Relaxed surfaces of Hf3MoZn2 (Cmmm)

Miller indices refer to the conventional cell with roughly a = 4.7 Å, b = 14.2 Å, c = 6.6 Å. A slab's termination, or an adsorbate's site, needn't be the most stable one. Unless it was free, the lattice is the bulk crystal's, which may come from another functional.

A (001) slab (12 Hf, 4 Mo and 8 Zn atoms), relaxed in r2SCAN with the first 12 atoms held:
24
Lattice="4.6934 0 0 -2.3467 7.07 0 0 0 26.4004" pbc="T T F"
Hf 0 0 6.283
Hf 2.347 2.411 6.338
Hf 0 4.659 6.338
Zn 2.347 0 7.814
Mo 0 2.29 7.788
Mo 2.347 4.78 7.788
Hf 2.347 2.383 9.444
Hf 0 4.687 9.444
Hf 0 0 9.473
Zn 2.347 0 11.124
Zn 0 2.352 11.124
Zn 2.347 4.718 11.124
Hf 0 0 12.729
Hf 2.347 2.383 12.76
Hf 0 4.687 12.76
Zn 2.347 0 14.325
Mo 0 2.299 14.367
Mo 2.347 4.771 14.367
Hf 2.347 2.397 15.948
Hf 0 4.673 15.948
Hf 0 0 15.992
Zn 2.347 0 17.593
Zn 0 2.345 17.572
Zn 2.347 4.725 17.572

A (001) slab with H added as an adsorbate (1 H, 24 Hf, 8 Mo and 16 Zn atoms), relaxed in r2SCAN with the first 24 atoms held:
49
Lattice="2.3467 7.07 0 -9.3868 0 0 0 0 26.4004" pbc="T T F"
Zn -7.04 0 6.274
Zn -2.347 0 6.274
Zn -4.693 2.335 6.285
Zn 0 2.335 6.285
Zn -7.04 4.735 6.285
Zn -2.347 4.735 6.285
Hf -4.693 0 7.868
Hf 0 0 7.868
Hf -7.04 2.403 7.914
Hf -2.347 2.403 7.914
Hf -4.693 4.667 7.914
Hf 0 4.667 7.914
Zn -7.04 0 9.513
Zn -2.347 0 9.513
Mo -4.693 2.299 9.513
Mo 0 2.299 9.513
Mo -7.04 4.771 9.513
Mo -2.347 4.771 9.513
Hf -4.693 0 11.124
Hf 0 0 11.124
Hf -7.04 2.383 11.096
Hf -2.347 2.383 11.096
Hf -4.693 4.687 11.096
Hf 0 4.687 11.096
Zn -2.344 0.006 12.745
Zn -4.688 2.348 12.74
Zn -0.011 2.35 12.743
Zn -7.04 4.719 12.748
Zn -2.351 4.716 12.745
Zn -4.69 7.057 12.763
Hf -4.67 0 14.387
Hf -7.051 2.365 14.376
Hf -2.345 2.37 14.42
Hf -4.688 4.683 14.403
Hf -0.013 4.702 14.394
Hf 2.334 7.067 14.381
Zn -7.039 0.007 15.979
Mo -7.06 4.766 16.031
Mo -4.701 2.301 16.059
Mo -0.008 2.282 16.061
Mo -2.364 4.796 16.072
Zn 0.049 7.069 16.077
Hf -4.707 0.007 17.535
Hf -7.056 2.411 17.464
Hf -2.364 2.425 17.52
Hf -0.013 4.641 17.499
Hf -4.781 4.732 17.582
Hf -6.963 6.961 17.643
H -5.59 6.11 18.881

A (001) slab with H added as an adsorbate (1 H, 24 Hf, 8 Mo and 16 Zn atoms), relaxed in r2SCAN with the first 24 atoms held:
49
Lattice="2.3467 7.07 0 -9.3868 0 0 0 0 26.4004" pbc="T T F"
Hf -4.693 0 6.283
Hf 0 0 6.283
Hf -7.04 2.411 6.338
Hf -2.347 2.411 6.338
Hf -4.693 4.659 6.338
Hf 0 4.659 6.338
Zn -7.04 0 7.814
Zn -2.347 0 7.814
Mo -4.693 2.29 7.788
Mo 0 2.29 7.788
Mo -7.04 4.78 7.788
Mo -2.347 4.78 7.788
Hf -7.04 2.383 9.444
Hf -2.347 2.383 9.444
Hf -4.693 4.687 9.444
Hf 0 4.687 9.444
Hf -4.693 0 9.473
Hf 0 0 9.473
Zn -7.04 0 11.124
Zn -2.347 0 11.124
Zn -4.693 2.352 11.124
Zn 0 2.352 11.124
Zn -7.04 4.718 11.124
Zn -2.347 4.718 11.124
Hf -9.384 0.002 12.731
Hf -2.35 2.393 12.746
Hf 0.004 4.677 12.746
Hf -2.349 7.068 12.731
Hf -7.035 2.38 12.779
Hf -4.699 4.69 12.779
Zn -2.347 0 14.302
Mo 0.013 2.308 14.349
Mo -2.359 4.762 14.348
Zn -7.04 0 14.351
Mo -4.692 2.289 14.385
Mo -7.041 4.781 14.385
Hf -2.327 2.392 15.911
Hf -0.02 4.677 15.911
Hf -9.36 0.045 15.973
Hf -7.004 2.452 16.023
Hf -4.729 4.617 16.023
Hf -2.374 7.024 15.973
H -5.868 3.535 17.471
Zn -7.04 0 17.582
Zn -2.347 0 17.559
Zn -4.504 2.159 17.583
Zn -0.003 2.414 17.565
Zn -2.344 4.656 17.565
Zn -7.23 4.91 17.583

A (001) slab with H added as an adsorbate (1 H, 24 Hf, 8 Mo and 16 Zn atoms), relaxed in r2SCAN with the first 24 atoms held:
49
Lattice="2.3467 7.07 0 -9.3868 0 0 0 0 26.4004" pbc="T T F"
Zn -7.04 0 6.274
Zn -2.347 0 6.274
Zn -4.693 2.335 6.285
Zn 0 2.335 6.285
Zn -7.04 4.735 6.285
Zn -2.347 4.735 6.285
Hf -4.693 0 7.868
Hf 0 0 7.868
Hf -7.04 2.403 7.914
Hf -2.347 2.403 7.914
Hf -4.693 4.667 7.914
Hf 0 4.667 7.914
Zn -7.04 0 9.513
Zn -2.347 0 9.513
Mo -4.693 2.299 9.513
Mo 0 2.299 9.513
Mo -7.04 4.771 9.513
Mo -2.347 4.771 9.513
Hf -4.693 0 11.124
Hf 0 0 11.124
Hf -7.04 2.383 11.096
Hf -2.347 2.383 11.096
Hf -4.693 4.687 11.096
Hf 0 4.687 11.096
Zn -7.039 0.005 12.747
Zn -2.348 0.004 12.746
Zn -0.001 2.35 12.742
Zn -7.039 4.716 12.733
Zn -2.348 4.717 12.74
Zn -4.693 2.35 12.755
Hf -7.042 2.367 14.388
Hf -2.345 2.365 14.391
Hf -4.696 4.71 14.387
Hf 0.002 4.71 14.38
Hf -2.347 7.069 14.375
Hf 2.346 7.065 14.375
Zn -7.038 0.02 16.029
Zn -2.35 0.005 16.031
Mo 0.001 2.299 16.041
Mo -2.35 4.771 16.048
Mo -4.694 2.291 16.073
Mo -7.039 4.778 16.054
Hf -7.074 2.425 17.497
Hf -2.314 2.417 17.499
Hf -4.695 4.681 17.481
Hf 0 4.66 17.493
Hf 0 0.009 17.556
Hf -2.348 7.016 17.562
H -4.69 2.323 17.971

A (001) slab with H added as an adsorbate (1 H, 24 Hf, 8 Mo and 16 Zn atoms), relaxed in r2SCAN with the first 24 atoms held:
49
Lattice="2.3467 7.07 0 -9.3868 0 0 0 0 26.4004" pbc="T T F"
Zn -7.04 0 6.274
Zn -2.347 0 6.274
Zn -4.693 2.335 6.285
Zn 0 2.335 6.285
Zn -7.04 4.735 6.285
Zn -2.347 4.735 6.285
Hf -4.693 0 7.868
Hf 0 0 7.868
Hf -7.04 2.403 7.914
Hf -2.347 2.403 7.914
Hf -4.693 4.667 7.914
Hf 0 4.667 7.914
Zn -7.04 0 9.513
Zn -2.347 0 9.513
Mo -4.693 2.299 9.513
Mo 0 2.299 9.513
Mo -7.04 4.771 9.513
Mo -2.347 4.771 9.513
Hf -4.693 0 11.124
Hf 0 0 11.124
Hf -7.04 2.383 11.096
Hf -2.347 2.383 11.096
Hf -4.693 4.687 11.096
Hf 0 4.687 11.096
Zn -4.694 2.35 12.746
Zn -2.346 4.72 12.746
Zn -2.349 0.003 12.753
Zn 0 2.357 12.755
Zn -7.04 4.713 12.755
Zn -4.691 7.067 12.753
Hf -4.693 0 14.399
Hf 0 0 14.379
Hf -7.042 2.36 14.405
Hf -2.346 2.367 14.409
Hf -4.694 4.703 14.409
Hf 0.002 4.71 14.405
Zn -2.319 0.006 16.076
Mo -4.688 2.285 16.066
Mo -0.005 2.309 16.051
Mo -7.035 4.761 16.051
Mo -2.352 4.785 16.066
Zn -4.721 7.064 16.076
Hf -7.051 2.417 17.508
Hf -2.335 2.417 17.518
Hf -4.705 4.653 17.518
Hf 0.011 4.653 17.508
Hf -4.693 0 17.563
Hf 0 0 17.674
H 0 0 19.575

A (001) slab with N added as an adsorbate (24 Hf, 8 Mo, 1 N and 16 Zn atoms), relaxed in r2SCAN with the first 24 atoms held:
49
Lattice="2.3467 7.07 0 -9.3868 0 0 0 0 26.4004" pbc="T T F"
Zn -7.04 0 6.274
Zn -2.347 0 6.274
Zn -4.693 2.335 6.285
Zn 0 2.335 6.285
Zn -7.04 4.735 6.285
Zn -2.347 4.735 6.285
Hf -4.693 0 7.868
Hf 0 0 7.868
Hf -7.04 2.403 7.914
Hf -2.347 2.403 7.914
Hf -4.693 4.667 7.914
Hf 0 4.667 7.914
Zn -7.04 0 9.513
Zn -2.347 0 9.513
Mo -4.693 2.299 9.513
Mo 0 2.299 9.513
Mo -7.04 4.771 9.513
Mo -2.347 4.771 9.513
Hf -4.693 0 11.124
Hf 0 0 11.124
Hf -7.04 2.383 11.096
Hf -2.347 2.383 11.096
Hf -4.693 4.687 11.096
Hf 0 4.687 11.096
Zn -7.04 0 12.722
Zn 0.005 2.334 12.744
Zn -2.351 4.736 12.744
Zn -2.347 0 12.785
Zn -4.699 2.36 12.759
Zn -7.034 4.71 12.759
Hf -4.762 0.008 14.391
Hf -7.046 2.357 14.437
Hf -2.341 2.41 14.404
Hf -4.687 4.714 14.437
Hf -0.005 4.659 14.404
Hf -6.971 7.063 14.391
Zn -2.346 0 15.752
Mo -4.69 2.296 16.064
Mo -0.004 2.287 16.062
Mo -7.043 4.775 16.064
Mo -2.342 4.783 16.062
Zn -7.04 0.001 16.196
Hf -2.325 2.248 17.547
Hf -7.069 2.446 17.542
Hf -4.664 4.625 17.542
Hf -0.021 4.823 17.547
Hf -4.512 0.009 17.602
Hf 2.167 7.062 17.602
N -2.346 0 17.977

A (001) slab with N added as an adsorbate (24 Hf, 8 Mo, 1 N and 16 Zn atoms), relaxed in r2SCAN with the first 24 atoms held:
49
Lattice="2.3467 7.07 0 -9.3868 0 0 0 0 26.4004" pbc="T T F"
Zn -7.04 0 6.274
Zn -2.347 0 6.274
Zn -4.693 2.335 6.285
Zn 0 2.335 6.285
Zn -7.04 4.735 6.285
Zn -2.347 4.735 6.285
Hf -4.693 0 7.868
Hf 0 0 7.868
Hf -7.04 2.403 7.914
Hf -2.347 2.403 7.914
Hf -4.693 4.667 7.914
Hf 0 4.667 7.914
Zn -7.04 0 9.513
Zn -2.347 0 9.513
Mo -4.693 2.299 9.513
Mo 0 2.299 9.513
Mo -7.04 4.771 9.513
Mo -2.347 4.771 9.513
Hf -4.693 0 11.124
Hf 0 0 11.124
Hf -7.04 2.383 11.096
Hf -2.347 2.383 11.096
Hf -4.693 4.687 11.096
Hf 0 4.687 11.096
Zn -0.009 2.367 12.743
Zn -2.347 4.717 12.74
Zn -2.352 0.007 12.765
Zn -4.686 2.346 12.756
Zn -7.039 4.717 12.828
Zn -4.687 7.051 12.751
Hf 0.004 0.029 14.386
Hf -7.042 2.339 14.406
Hf -4.664 4.704 14.423
Hf -0.029 4.694 14.409
Hf -2.348 7.059 14.438
Hf -2.347 2.372 14.455
Mo -7.042 4.721 15.824
Zn -7.048 0.024 16.105
Mo -4.7 2.273 16.104
Mo 0.012 2.27 16.108
Mo -2.347 4.76 16.118
Zn 0.015 7.037 16.074
Hf -2.327 2.395 17.556
Hf -7.056 2.478 17.627
Hf -4.814 4.619 17.584
Hf 0.118 4.614 17.581
Hf -7.038 6.865 17.617
Hf -2.344 7.017 17.609
N -7.041 4.654 18.064

A (001) slab with S added as an adsorbate (24 Hf, 8 Mo, 1 S and 16 Zn atoms), relaxed in r2SCAN with the first 24 atoms held:
49
Lattice="2.3467 7.07 0 -9.3868 0 0 0 0 26.4004" pbc="T T F"
Zn -7.04 0 6.274
Zn -2.347 0 6.274
Zn -4.693 2.335 6.285
Zn 0 2.335 6.285
Zn -7.04 4.735 6.285
Zn -2.347 4.735 6.285
Hf -4.693 0 7.868
Hf 0 0 7.868
Hf -7.04 2.403 7.914
Hf -2.347 2.403 7.914
Hf -4.693 4.667 7.914
Hf 0 4.667 7.914
Zn -7.04 0 9.513
Zn -2.347 0 9.513
Mo -4.693 2.299 9.513
Mo 0 2.299 9.513
Mo -7.04 4.771 9.513
Mo -2.347 4.771 9.513
Hf -4.693 0 11.124
Hf 0 0 11.124
Hf -7.04 2.383 11.096
Hf -2.347 2.383 11.096
Hf -4.693 4.687 11.096
Hf 0 4.687 11.096
Zn -2.347 0 12.744
Zn -4.694 2.344 12.747
Zn 0 2.352 12.749
Zn -7.039 4.726 12.747
Zn -2.347 4.718 12.749
Zn -7.04 0 12.767
Hf -0.024 0.004 14.389
Hf -7.04 2.392 14.408
Hf -2.347 2.369 14.404
Hf -4.694 4.678 14.408
Hf 0.001 4.701 14.404
Hf -2.322 7.066 14.389
Zn -7.04 0.001 15.853
Zn -2.346 0 16.044
Mo -4.703 2.278 16.06
Mo 0.009 2.291 16.06
Mo -7.031 4.792 16.06
Mo -2.357 4.779 16.061
Hf -2.353 2.417 17.509
Hf 0.006 4.652 17.509
Hf -0.025 0.007 17.616
Hf -7.033 2.413 17.562
Hf -4.701 4.656 17.561
Hf -2.32 7.063 17.615
S -4.692 7.069 18.656

A (001) slab with S added as an adsorbate (24 Hf, 8 Mo, 1 S and 16 Zn atoms), relaxed in r2SCAN with the first 24 atoms held:
49
Lattice="2.3467 7.07 0 -9.3868 0 0 0 0 26.4004" pbc="T T F"
Zn -7.04 0 6.274
Zn -2.347 0 6.274
Zn -4.693 2.335 6.285
Zn 0 2.335 6.285
Zn -7.04 4.735 6.285
Zn -2.347 4.735 6.285
Hf -4.693 0 7.868
Hf 0 0 7.868
Hf -7.04 2.403 7.914
Hf -2.347 2.403 7.914
Hf -4.693 4.667 7.914
Hf 0 4.667 7.914
Zn -7.04 0 9.513
Zn -2.347 0 9.513
Mo -4.693 2.299 9.513
Mo 0 2.299 9.513
Mo -7.04 4.771 9.513
Mo -2.347 4.771 9.513
Hf -4.693 0 11.124
Hf 0 0 11.124
Hf -7.04 2.383 11.096
Hf -2.347 2.383 11.096
Hf -4.693 4.687 11.096
Hf 0 4.687 11.096
Zn -4.697 2.352 12.738
Zn 0.002 2.361 12.742
Zn -2.345 4.715 12.747
Zn 0.001 7.061 12.748
Zn -7.042 4.722 12.79
Zn -4.695 7.066 12.753
Hf -4.693 0 14.391
Hf 0 0.014 14.379
Hf -7.038 2.362 14.403
Hf -2.35 2.357 14.398
Hf -4.689 4.698 14.398
Hf -0.004 4.701 14.398
Mo -7.037 4.766 16.005
Mo -2.349 4.766 16.044
Zn -4.712 7.039 16.048
Mo -4.695 2.283 16.063
Mo 0.005 2.301 16.057
Zn 0.02 7.034 16.053
Hf -7.042 2.359 17.547
Hf -2.343 2.401 17.493
Hf -4.667 4.635 17.549
Hf -0.002 0.017 17.594
Hf -0.024 4.634 17.55
Hf -2.343 7.049 17.552
S -7.038 4.725 18.658
